Relaxed structures from a DFT study of Ni on Ge's site at the 90° Shockley partial in Ge (Fd-3m)

They can include metastable forms and reference structures, such as a clean host or a free molecule. Learned potentials proposed many of the starting structures, and made any amorphous part.

The defect in the dipole's cell (Ge575Ni), relaxed in r2SCAN:
576
Lattice="19.6782 -19.7375 0.0104 21.9969 19.7375 -0.0297 0 0 16.0607" pbc="T T T"
Ge 20.5 -16.856 0.009
Ge 22.782 -16.017 0.01
Ge 15.724 -13.575 0.007
Ge 22.692 -13.559 0.008
Ge 18.044 -12.743 0.01
Ge 24.971 -12.692 0.007
Ge 11.006 -10.305 0.014
Ge 18.018 -10.274 0.008
Ge 24.947 -10.25 0.006
Ge 20.341 -9.452 0.008
Ge 20.376 -6.988 0.011
Ge 27.271 -6.992 0.003
Ge 15.732 -6.161 0.003
Ge 22.701 -6.163 0.008
Ge 29.578 -6.198 0.029
Ge 8.613 -6.146 0.007
Ge 29.621 -3.759 0.046
Ge 15.837 -3.689 0.005
Ge 22.808 -3.702 0.013
Ge 3.827 -2.879 0.015
Ge 18.211 -2.878 0.006
Ge 25.14 -2.876 0.009
Ge 18.531 -0.424 0.014
Ge 1.121 0.414 0.018
Ge 20.869 0.417 -0.003
Ge 28.184 2.817 -0.012
Ge 35.499 2.806 -0.013
Ge 7.672 2.92 -0.006
Ge 21.157 2.87 0.006
Ge 14.359 3.022 0.017
Ge 30.599 3.562 0.037
Ge 23.504 3.7 0.007
Ge 37.807 3.695 -0.017
Ge 16.662 3.768 0.004
Ge 30.646 6.071 0.013
Ge 16.721 6.206 0.003
Ge 23.611 6.161 0.002
Ge 32.99 6.923 -0.012
Ge 19.028 7.007 -0.001
Ge 25.954 6.97 0.005
Ge 25.983 9.44 -0.002
Ge 19.047 9.455 -0.004
Ge 14.446 10.282 0.002
Ge 21.351 10.281 -0.009
Ge 28.317 10.253 0.006
Ge 14.416 12.728 0.024
Ge 21.313 12.739 -0.017
Ge 28.291 12.734 -0.009
Ge 23.619 13.563 -0.016
Ge 23.52 16.024 -0.022
Ge 31.921 -2.978 0.146
Ge 3.489 -0.415 0.074
Ge 7.949 0.451 0.07
Ge 13.928 0.643 0.276
Ge 32.439 -0.634 0.704
Ge 11.607 0.651 1.305
Ge 34.761 -0.628 1.715
Ge 11.043 3.004 1.841
Ge 12.199 -6.085 1.943
Ge 12.236 -3.577 1.875
Ge 39.328 0.412 1.945
Ge 8.714 7.068 1.938
Ge 17.033 -16.858 2.007
Ge 19.33 -16.019 2.016
Ge 19.228 -13.561 2.014
Ge 26.122 -13.526 1.999
Ge 14.499 -12.8 2.015
Ge 21.532 -12.734 2.013
Ge 14.5 -10.302 2.009
Ge 21.5 -10.276 2.012
Ge 28.375 -10.248 1.985
Ge 16.839 -9.466 2.019
Ge 30.69 -9.497 2.005
Ge 9.838 -9.442 2.023
Ge 23.803 -9.439 2.014
Ge 30.685 -7.082 2.014
Ge 16.876 -6.985 2.023
Ge 23.833 -6.988 2.016
Ge 9.845 -6.93 2.01
Ge 19.221 -6.17 2.02
Ge 26.142 -6.169 2.01
Ge 5.033 -3.692 2.029
Ge 19.33 -3.702 2.027
Ge 26.235 -3.716 2.019
Ge 35.218 -3.014 1.998
Ge 21.679 -2.875 2.018
Ge 7.355 -2.828 2.04
Ge 14.681 -2.815 1.99
Ge 21.963 -0.419 2.009
Ge 28.777 -0.449 2.009
Ge 17.499 0.425 2.044
Ge 24.329 0.409 1.971
Ge 4.261 2.886 2.011
Ge 17.721 2.884 2.017
Ge 24.651 2.862 2.012
Ge 34.16 3.521 1.992
Ge 20.045 3.705 2.016
Ge 27.04 3.653 2.015
Ge 6.506 3.769 1.979
Ge 13.272 3.901 1.997
Ge 34.155 6.045 1.99
Ge 27.123 6.131 2.01
Ge 20.147 6.162 2.008
Ge 13.297 6.308 2.008
Ge 29.488 6.914 2.038
Ge 15.604 7.046 2.005
Ge 22.468 6.992 2.009
Ge 29.507 9.42 2.013
Ge 15.605 9.478 2.008
Ge 22.5 9.455 2.003
Ge 17.903 10.282 2.002
Ge 24.822 10.277 2.003
Ge 17.862 12.725 1.995
Ge 24.795 12.744 1.996
Ge 20.148 13.558 1.989
Ge 27.117 13.574 2
Ge 20.044 16.009 1.975
Ge 22.324 16.847 1.979
Ge 21.99 19.308 1.976
Ge 32.97 -6.28 2.09
Ge 32.959 -3.86 2.145
Ge 28.545 -2.914 2.051
Ge 15.183 -0.382 2.087
Ge 4.665 0.434 2.081
Ge 31.697 2.755 2.114
Ge 7.08 -0.356 2.193
Ge 31.07 0.354 2.435
Ge 11.744 -0.355 3.611
Ge 35.767 0.352 3.797
Ge 11.132 -2.765 3.911
Ge 38.174 -0.439 3.917
Ge 9.885 3.854 3.862
Ge 9.871 6.277 3.922
Ge 20.506 -16.852 4.022
Ge 22.786 -16.011 4.027
Ge 15.725 -13.585 4.016
Ge 22.687 -13.56 4.021
Ge 18.045 -12.751 4.02
Ge 24.974 -12.728 4.016
Ge 11.007 -10.306 4.026
Ge 18.021 -10.284 4.021
Ge 24.937 -10.285 4.017
Ge 20.342 -9.46 4.02
Ge 27.229 -9.466 4
Ge 13.335 -9.43 4.008
Ge 20.377 -6.997 4.022
Ge 27.233 -7.039 4.014
Ge 13.353 -6.924 3.986
Ge 29.542 -6.308 4.014
Ge 22.697 -6.166 4.022
Ge 8.683 -6.059 4.029
Ge 15.716 -6.13 4.028
Ge 29.567 -3.903 4.031
Ge 36.336 -3.772 4.027
Ge 22.803 -3.709 4.022
Ge 15.792 -3.647 4.038
Ge 8.67 -3.535 4.022
Ge 3.796 -2.888 4.023
Ge 18.187 -2.862 4.036
Ge 25.124 -2.885 4.022
Ge 3.463 -0.424 4.024
Ge 25.348 -0.427 4.014
Ge 1.131 0.422 3.989
Ge 27.66 0.379 3.99
Ge 35.485 2.821 3.969
Ge 14.295 2.913 3.983
Ge 21.166 2.872 4.025
Ge 7.619 3.017 4.013
Ge 16.607 3.718 4.019
Ge 23.514 3.699 4.021
Ge 37.806 3.683 3.98
Ge 16.696 6.175 4.016
Ge 23.621 6.166 4.015
Ge 32.997 6.921 4.009
Ge 19.01 6.983 4.013
Ge 25.966 6.98 4.014
Ge 12.159 7.07 4.015
Ge 19.036 9.434 4.006
Ge 12.154 9.487 4.022
Ge 26.001 9.459 4.009
Ge 14.467 10.242 4.032
Ge 21.339 10.27 4.009
Ge 28.342 10.284 4.016
Ge 21.303 12.728 3.999
Ge 28.339 12.785 4.005
Ge 16.721 13.523 4.013
Ge 23.606 13.553 3.999
Ge 23.499 16.011 3.988
Ge 18.901 16.847 3.986
Ge 18.505 -0.408 4.096
Ge 14.04 0.448 4.068
Ge 20.878 0.417 4.054
Ge 28.161 2.812 4.054
Ge 30.604 3.576 4.15
Ge 30.643 6.078 4.081
Ge 14.454 12.661 4.059
Ge 31.798 -3.009 4.162
Ge 8.046 0.627 4.298
Ge 31.229 -0.662 4.713
Ge 10.357 0.64 5.342
Ge 28.928 -0.649 5.787
Ge 34.909 -0.455 5.915
Ge 39.353 0.411 5.922
Ge 10.92 2.983 5.871
Ge 17.016 -16.864 6.022
Ge 19.318 -16.029 6.03
Ge 19.222 -13.568 6.032
Ge 26.119 -13.511 6.039
Ge 14.553 -12.743 6.024
Ge 21.526 -12.742 6.031
Ge 14.528 -10.264 6.013
Ge 21.491 -10.285 6.031
Ge 28.383 -10.258 6.002
Ge 23.795 -9.457 6.024
Ge 30.683 -9.462 6.035
Ge 9.838 -9.449 6.036
Ge 16.861 -9.446 6.026
Ge 16.893 -6.976 6.025
Ge 23.817 -7.009 6.03
Ge 30.68 -7.042 6.043
Ge 9.844 -6.941 6.033
Ge 19.236 -6.165 6.029
Ge 26.122 -6.205 6.022
Ge 12.193 -6.092 6.01
Ge 26.184 -3.769 6.031
Ge 5.012 -3.71 6.022
Ge 19.346 -3.702 6.031
Ge 12.223 -3.587 5.987
Ge 28.488 -3.028 6.016
Ge 21.694 -2.872 6.033
Ge 35.172 -2.925 6.009
Ge 7.315 -2.823 6.017
Ge 24.336 0.419 6.049
Ge 4.264 2.898 6.024
Ge 17.706 2.88 6.033
Ge 24.64 2.872 6.038
Ge 13.231 3.744 6
Ge 20.039 3.697 6.029
Ge 27.014 3.679 6.043
Ge 34.315 3.662 6.017
Ge 6.515 3.792 6.041
Ge 27.112 6.149 6.033
Ge 34.232 6.138 6.01
Ge 13.266 6.191 6.009
Ge 20.143 6.159 6.024
Ge 8.729 7.047 5.957
Ge 15.573 6.993 6.028
Ge 22.468 6.983 6.023
Ge 15.594 9.434 6.04
Ge 22.497 9.446 6.016
Ge 29.501 9.439 6.036
Ge 17.897 10.247 6.015
Ge 24.82 10.266 6.017
Ge 17.872 12.688 6.005
Ge 24.787 12.733 6.007
Ge 20.15 13.556 6.006
Ge 27.106 13.56 6.008
Ge 20.06 16.013 5.997
Ge 22.34 16.851 5.999
Ge 22.037 19.318 5.969
Ge 32.982 -6.275 6.067
Ge 32.958 -3.858 6.109
Ge 14.637 -2.814 6.072
Ge 6.796 -0.384 6.125
Ge 21.998 -0.421 6.054
Ge 4.488 0.43 6.06
Ge 17.331 0.432 6.108
Ge 31.993 2.796 6.13
Ge 29.47 6.943 6.065
Ge 14.902 -0.345 6.209
Ge 32.635 0.388 6.375
Ge 10.225 -0.388 7.621
Ge 10.851 -2.802 7.917
Ge 27.996 0.33 7.905
Ge 36.051 0.383 7.889
Ge 9.887 3.844 7.912
Ge 20.499 -16.855 8.041
Ge 22.781 -16.018 8.041
Ge 15.736 -13.565 8.039
Ge 22.692 -13.559 8.039
Ge 18.054 -12.736 8.042
Ge 24.971 -12.691 8.038
Ge 11.009 -10.301 8.045
Ge 18.023 -10.268 8.04
Ge 24.947 -10.249 8.035
Ge 13.346 -9.457 8.024
Ge 20.346 -9.447 8.04
Ge 27.248 -9.43 8.01
Ge 13.38 -6.966 8.002
Ge 20.379 -6.984 8.043
Ge 27.272 -6.99 8.028
Ge 15.735 -6.158 8.035
Ge 22.705 -6.16 8.04
Ge 29.579 -6.189 8.044
Ge 8.612 -6.146 8.038
Ge 36.327 -3.797 7.991
Ge 8.527 -3.667 8.026
Ge 15.84 -3.686 8.038
Ge 22.811 -3.698 8.045
Ge 3.827 -2.877 8.047
Ge 18.215 -2.875 8.042
Ge 25.144 -2.874 8.037
Ge 25.558 -0.435 7.99
Ge 38.349 -0.436 7.964
Ge 20.885 0.416 8.049
Ge 28.224 2.799 8.006
Ge 35.529 2.818 8.023
Ge 7.67 2.92 8.024
Ge 21.16 2.87 8.043
Ge 14.358 3.022 8.049
Ge 23.508 3.697 8.047
Ge 37.829 3.706 8.017
Ge 16.66 3.769 8.038
Ge 16.72 6.206 8.038
Ge 23.612 6.16 8.037
Ge 9.863 6.268 7.967
Ge 33.001 6.927 8.018
Ge 12.162 7.043 8.01
Ge 19.027 7.008 8.031
Ge 25.954 6.969 8.041
Ge 25.982 9.44 8.031
Ge 12.157 9.467 8.018
Ge 19.047 9.455 8.029
Ge 14.457 10.262 8.048
Ge 21.35 10.283 8.023
Ge 28.315 10.258 8.039
Ge 21.314 12.74 8.016
Ge 28.289 12.738 8.022
Ge 16.724 13.507 8.001
Ge 23.618 13.566 8.016
Ge 23.521 16.026 8.012
Ge 18.897 16.834 7.999
Ge 29.622 -3.745 8.057
Ge 31.941 -3.001 8.146
Ge 3.486 -0.413 8.109
Ge 18.542 -0.422 8.055
Ge 1.117 0.414 8.056
Ge 7.944 0.45 8.099
Ge 30.644 3.533 8.094
Ge 30.662 6.056 8.058
Ge 14.434 12.697 8.073
Ge 13.926 0.643 8.308
Ge 32.501 -0.652 8.616
Ge 11.604 0.651 9.335
Ge 34.797 -0.638 9.698
Ge 12.235 -3.577 9.906
Ge 11.041 3.004 9.872
Ge 17.039 -16.857 10.048
Ge 19.231 -13.559 10.048
Ge 26.123 -13.521 10.03
Ge 14.505 -12.799 10.046
Ge 21.535 -12.731 10.046
Ge 14.503 -10.3 10.039
Ge 21.503 -10.273 10.044
Ge 28.377 -10.238 10.015
Ge 30.689 -9.48 10.034
Ge 23.807 -9.436 10.045
Ge 30.683 -7.055 10.043
Ge 23.838 -6.985 10.047
Ge 9.845 -6.929 10.041
Ge 26.147 -6.164 10.037
Ge 12.199 -6.084 9.974
Ge 26.237 -3.714 10.046
Ge 35.218 -3.025 10.011
Ge 14.681 -2.815 10.021
Ge 28.912 -0.477 10.036
Ge 24.413 0.398 10.023
Ge 39.346 0.414 10.012
Ge 4.262 2.889 10.043
Ge 17.721 2.884 10.05
Ge 24.674 2.856 10.041
Ge 34.18 3.52 10.025
Ge 27.068 3.632 10.041
Ge 20.044 3.706 10.048
Ge 6.507 3.772 10.01
Ge 13.27 3.9 10.029
Ge 34.162 6.047 10.02
Ge 27.133 6.117 10.036
Ge 20.146 6.164 10.04
Ge 13.297 6.307 10.041
Ge 15.606 7.041 10.045
Ge 22.467 6.994 10.04
Ge 8.715 7.074 9.97
Ge 29.509 9.422 10.041
Ge 22.499 9.456 10.034
Ge 17.904 10.282 10.034
Ge 24.821 10.279 10.034
Ge 17.863 12.725 10.027
Ge 24.794 12.746 10.028
Ge 20.15 13.557 10.024
Ge 27.115 13.578 10.031
Ge 20.048 16.008 10.011
Ge 22.327 16.848 10.016
Ge 22.002 19.31 10.029
Ge 19.335 -16.017 10.051
Ge 16.842 -9.463 10.05
Ge 9.84 -9.441 10.054
Ge 16.879 -6.982 10.054
Ge 32.97 -6.264 10.115
Ge 19.226 -6.167 10.053
Ge 5.032 -3.689 10.061
Ge 19.339 -3.698 10.06
Ge 21.693 -2.871 10.055
Ge 28.544 -2.912 10.067
Ge 7.354 -2.827 10.072
Ge 15.181 -0.383 10.119
Ge 22.017 -0.419 10.052
Ge 4.664 0.436 10.115
Ge 17.496 0.426 10.076
Ge 29.493 6.916 10.064
Ge 15.609 9.472 10.052
Ge 32.941 -3.832 10.191
Ge 7.08 -0.355 10.225
Ge 31.758 2.666 10.166
Ge 31.264 0.174 10.503
Ge 11.742 -0.355 11.639
Ge 35.697 0.326 11.838
Ge 11.131 -2.765 11.941
Ge 9.885 3.857 11.893
Ge 15.719 -13.593 12.049
Ge 24.983 -12.714 12.048
Ge 24.951 -10.265 12.048
Ge 13.336 -9.432 12.038
Ge 27.247 -9.434 12.03
Ge 27.261 -6.995 12.044
Ge 13.354 -6.925 12.016
Ge 29.574 -6.232 12.044
Ge 36.327 -3.772 12.05
Ge 38.134 -0.442 11.958
Ge 1.14 0.425 12.035
Ge 35.475 2.804 12.007
Ge 14.294 2.912 12.013
Ge 7.619 3.019 12.044
Ge 23.521 3.697 12.043
Ge 37.799 3.674 12.016
Ge 23.624 6.164 12.041
Ge 9.871 6.282 11.953
Ge 32.999 6.919 12.036
Ge 19.009 6.985 12.045
Ge 25.97 6.976 12.037
Ge 12.158 7.076 12.044
Ge 19.036 9.437 12.039
Ge 12.15 9.497 12.05
Ge 26.003 9.456 12.035
Ge 21.339 10.271 12.041
Ge 28.342 10.288 12.042
Ge 21.304 12.728 12.032
Ge 28.339 12.787 12.033
Ge 16.717 13.525 12.043
Ge 23.607 13.553 12.032
Ge 23.5 16.011 12.023
Ge 18.893 16.848 12.016
Ge 20.512 -16.848 12.058
Ge 22.792 -16.004 12.06
Ge 22.694 -13.551 12.053
Ge 18.042 -12.755 12.053
Ge 11.009 -10.307 12.056
Ge 18.02 -10.286 12.052
Ge 20.343 -9.459 12.052
Ge 20.383 -6.995 12.054
Ge 22.706 -6.161 12.055
Ge 8.683 -6.059 12.059
Ge 15.716 -6.131 12.059
Ge 29.624 -3.799 12.062
Ge 22.822 -3.703 12.058
Ge 15.793 -3.648 12.068
Ge 8.67 -3.535 12.052
Ge 3.797 -2.888 12.057
Ge 18.189 -2.862 12.065
Ge 25.152 -2.877 12.062
Ge 31.823 -2.761 12.126
Ge 3.469 -0.423 12.063
Ge 18.51 -0.408 12.122
Ge 25.472 -0.43 12.072
Ge 27.849 0.348 12.073
Ge 14.037 0.448 12.097
Ge 20.886 0.416 12.074
Ge 28.197 2.806 12.085
Ge 21.171 2.871 12.051
Ge 16.606 3.716 12.051
Ge 30.653 6.073 12.094
Ge 16.698 6.171 12.05
Ge 14.459 10.258 12.066
Ge 14.44 12.687 12.092
Ge 30.618 3.566 12.152
Ge 8.048 0.63 12.328
Ni 31.055 -0.612 12.697
Ge 10.359 0.642 13.372
Ge 34.721 -0.495 13.925
Ge 10.921 2.985 13.901
Ge 14.516 -10.281 14.043
Ge 28.383 -10.249 14.032
Ge 12.192 -6.093 14.04
Ge 12.222 -3.588 14.015
Ge 35.165 -2.928 14.036
Ge 7.317 -2.823 14.047
Ge 29.098 -0.599 14.008
Ge 39.327 0.405 13.954
Ge 34.264 3.606 14.044
Ge 13.232 3.746 14.029
Ge 34.201 6.102 14.041
Ge 13.266 6.193 14.036
Ge 22.469 6.983 14.049
Ge 8.73 7.054 13.987
Ge 22.499 9.445 14.045
Ge 17.894 10.251 14.046
Ge 24.822 10.263 14.044
Ge 17.866 12.693 14.037
Ge 24.789 12.731 14.036
Ge 20.146 13.556 14.036
Ge 27.108 13.558 14.038
Ge 20.051 16.014 14.026
Ge 22.333 16.851 14.03
Ge 22.022 19.317 14.003
Ge 17.011 -16.868 14.055
Ge 19.315 -16.03 14.062
Ge 19.221 -13.569 14.063
Ge 26.122 -13.506 14.07
Ge 14.53 -12.769 14.055
Ge 21.526 -12.74 14.062
Ge 21.495 -10.282 14.062
Ge 16.852 -9.458 14.056
Ge 30.682 -9.45 14.062
Ge 9.837 -9.45 14.065
Ge 23.8 -9.449 14.055
Ge 16.888 -6.984 14.054
Ge 23.83 -7 14.062
Ge 30.671 -7.024 14.071
Ge 9.844 -6.942 14.062
Ge 19.232 -6.17 14.058
Ge 26.138 -6.184 14.058
Ge 32.949 -6.209 14.078
Ge 32.911 -3.756 14.107
Ge 5.015 -3.712 14.053
Ge 19.346 -3.706 14.059
Ge 26.221 -3.745 14.073
Ge 28.531 -2.974 14.073
Ge 21.696 -2.874 14.061
Ge 14.636 -2.815 14.1
Ge 22.002 -0.422 14.07
Ge 4.497 0.433 14.093
Ge 17.327 0.43 14.131
Ge 24.343 0.417 14.054
Ge 31.913 2.73 14.139
Ge 4.269 2.901 14.056
Ge 17.707 2.876 14.061
Ge 24.643 2.871 14.061
Ge 20.04 3.698 14.054
Ge 27.016 3.679 14.059
Ge 6.519 3.796 14.072
Ge 27.112 6.149 14.056
Ge 20.144 6.16 14.052
Ge 29.47 6.946 14.077
Ge 15.571 6.997 14.057
Ge 15.59 9.441 14.068
Ge 29.5 9.439 14.056
Ge 6.802 -0.384 14.157
Ge 14.899 -0.346 14.235
Ge 32.321 0.236 14.407
Ge 10.229 -0.388 15.651
Ge 10.853 -2.802 15.946
Ge 35.936 0.361 15.889
Ge 9.889 3.845 15.942
Ge 27.248 -9.431 16.043
Ge 13.378 -6.969 16.03
Ge 36.312 -3.794 16.029
Ge 25.496 -0.43 16.027
Ge 38.272 -0.44 15.971
Ge 27.903 0.357 15.958
Ge 9.864 6.269 15.996
Ge 12.162 7.044 16.037
Ge 12.154 9.468 16.043
Ge 16.715 13.511 16.033
Ge 18.882 16.837 16.026
Ge 13.342 -9.461 16.053
Ge 8.529 -3.668 16.056
